Relaxed surfaces of TaCo3 (Pm-3m)

Miller indices refer to the conventional cell with roughly a = 3.7 Å. A slab's termination, or an adsorbate's site, needn't be the most stable one. Unless it was free, the lattice is the bulk crystal's, which may come from another functional.

A (111) slab (15 Co and 5 Ta atoms, net moment 11.1 μB), relaxed in r2SCAN:
20
Lattice="5.1176 0 0 2.5588 4.432 0 0 0 23.257" pbc="T T F"
Ta 0 0 7.514
Co 2.559 0.028 7.479
Co 1.304 2.202 7.479
Co 3.814 2.202 7.479
Co 1.275 0.736 9.517
Co 3.843 0.736 9.517
Co 2.559 2.96 9.517
Ta 5.118 2.955 9.56
Ta 2.559 1.477 11.628
Co 5.118 1.477 11.628
Co 3.838 3.693 11.628
Co 6.397 3.693 11.628
Ta 0 0 13.697
Co 3.843 2.219 13.74
Co 6.393 2.219 13.74
Co 5.118 4.427 13.74
Ta 5.118 2.955 15.743
Co 1.304 0.753 15.778
Co 3.814 0.753 15.778
Co 2.559 2.927 15.778

A (111) slab with O added as an adsorbate (45 Co, 1 O and 15 Ta atoms, net moment 33.2 μB), relaxed in r2SCAN with the first 36 atoms held:
61
Lattice="7.6764 4.432 0 0 8.8639 0 0 0 23.257" pbc="T T F"
Co 1.304 2.202 6.229
Co 3.814 2.202 6.229
Co 0 4.46 6.229
Co 5.118 4.46 6.229
Co 1.255 6.634 6.229
Co 3.862 6.634 6.229
Co 6.373 6.634 6.229
Co 2.559 8.892 6.229
Co 6.421 11.066 6.229
Ta 0 0 6.264
Ta 2.559 4.432 6.264
Ta 5.118 8.864 6.264
Co 1.275 0.736 8.267
Ta 0 2.955 8.31
Co 2.559 2.96 8.267
Ta 5.118 2.955 8.31
Co 1.284 5.168 8.267
Co 3.834 5.168 8.267
Co 6.401 5.168 8.267
Co 0 7.392 8.267
Ta 2.559 7.387 8.31
Co 5.118 7.392 8.267
Co 3.843 9.6 8.267
Co 6.393 9.6 8.267
Co 0 1.477 10.378
Ta 2.559 1.477 10.378
Co 1.279 3.693 10.378
Co 3.838 3.693 10.378
Co 6.397 3.693 10.378
Ta 0 5.909 10.378
Co 2.559 5.909 10.378
Ta 5.118 5.909 10.378
Co 1.279 8.125 10.378
Co 3.838 8.125 10.378
Co 6.397 8.125 10.378
Co 5.118 10.341 10.378
Ta 0.013 0.012 12.449
Ta 5.113 8.847 12.449
Co 1.283 2.227 12.488
Co 3.842 2.225 12.515
Ta 2.547 4.439 12.473
Co 5.112 4.424 12.515
Co 3.83 6.639 12.488
Co 1.281 6.661 12.469
Co 6.407 6.65 12.459
Co 2.562 8.854 12.459
Co 7.666 8.855 12.469
Co 6.41 11.072 12.482
Co 1.312 0.761 14.511
Co 1.152 5.244 14.484
Co 6.381 5.196 14.484
Co 5.114 7.347 14.511
Ta 2.548 7.397 14.462
Ta 7.662 7.39 14.462
Co 3.809 9.604 14.484
Co 6.387 9.625 14.539
Co 7.652 11.816 14.539
Co 2.492 2.951 14.592
Ta 5.094 2.968 14.614
Co 3.808 5.23 14.592
O 3.762 3.737 15.784

A (111) slab with O added as an adsorbate (45 Co, 1 O and 15 Ta atoms, net moment 34.3 μB), relaxed in r2SCAN with the first 36 atoms held:
61
Lattice="7.6764 4.432 0 0 8.8639 0 0 0 23.257" pbc="T T F"
Co 1.304 2.202 6.229
Co 3.814 2.202 6.229
Co 0 4.46 6.229
Co 5.118 4.46 6.229
Co 1.255 6.634 6.229
Co 3.862 6.634 6.229
Co 6.373 6.634 6.229
Co 2.559 8.892 6.229
Co 6.421 11.066 6.229
Ta 0 0 6.264
Ta 2.559 4.432 6.264
Ta 5.118 8.864 6.264
Co 1.275 0.736 8.267
Ta 0 2.955 8.31
Co 2.559 2.96 8.267
Ta 5.118 2.955 8.31
Co 1.284 5.168 8.267
Co 3.834 5.168 8.267
Co 6.401 5.168 8.267
Co 0 7.392 8.267
Ta 2.559 7.387 8.31
Co 5.118 7.392 8.267
Co 3.843 9.6 8.267
Co 6.393 9.6 8.267
Co 0 1.477 10.378
Ta 2.559 1.477 10.378
Co 1.279 3.693 10.378
Co 3.838 3.693 10.378
Co 6.397 3.693 10.378
Ta 0 5.909 10.378
Co 2.559 5.909 10.378
Ta 5.118 5.909 10.378
Co 1.279 8.125 10.378
Co 3.838 8.125 10.378
Co 6.397 8.125 10.378
Co 5.118 10.341 10.378
Ta 0 0.002 12.454
Co 1.28 2.216 12.483
Co 3.843 2.221 12.462
Co 0 4.42 12.528
Ta 2.55 4.444 12.459
Co 5.114 4.431 12.482
Co 1.282 6.642 12.486
Co 6.397 6.648 12.483
Co 3.833 6.653 12.462
Co 2.562 8.863 12.482
Ta 5.126 8.876 12.459
Co 6.395 11.073 12.486
Co 2.587 2.88 14.488
Ta 5.115 2.953 14.472
Co 3.866 5.169 14.507
Co 6.368 5.164 14.542
Co 5.089 7.312 14.488
Co 0 7.38 14.496
Ta 2.561 7.385 14.472
Co 1.308 9.596 14.542
Co 3.81 9.601 14.507
Ta 0 2.903 14.609
Co 1.306 5.203 14.627
Co 6.371 9.635 14.627
O 0 4.384 15.809
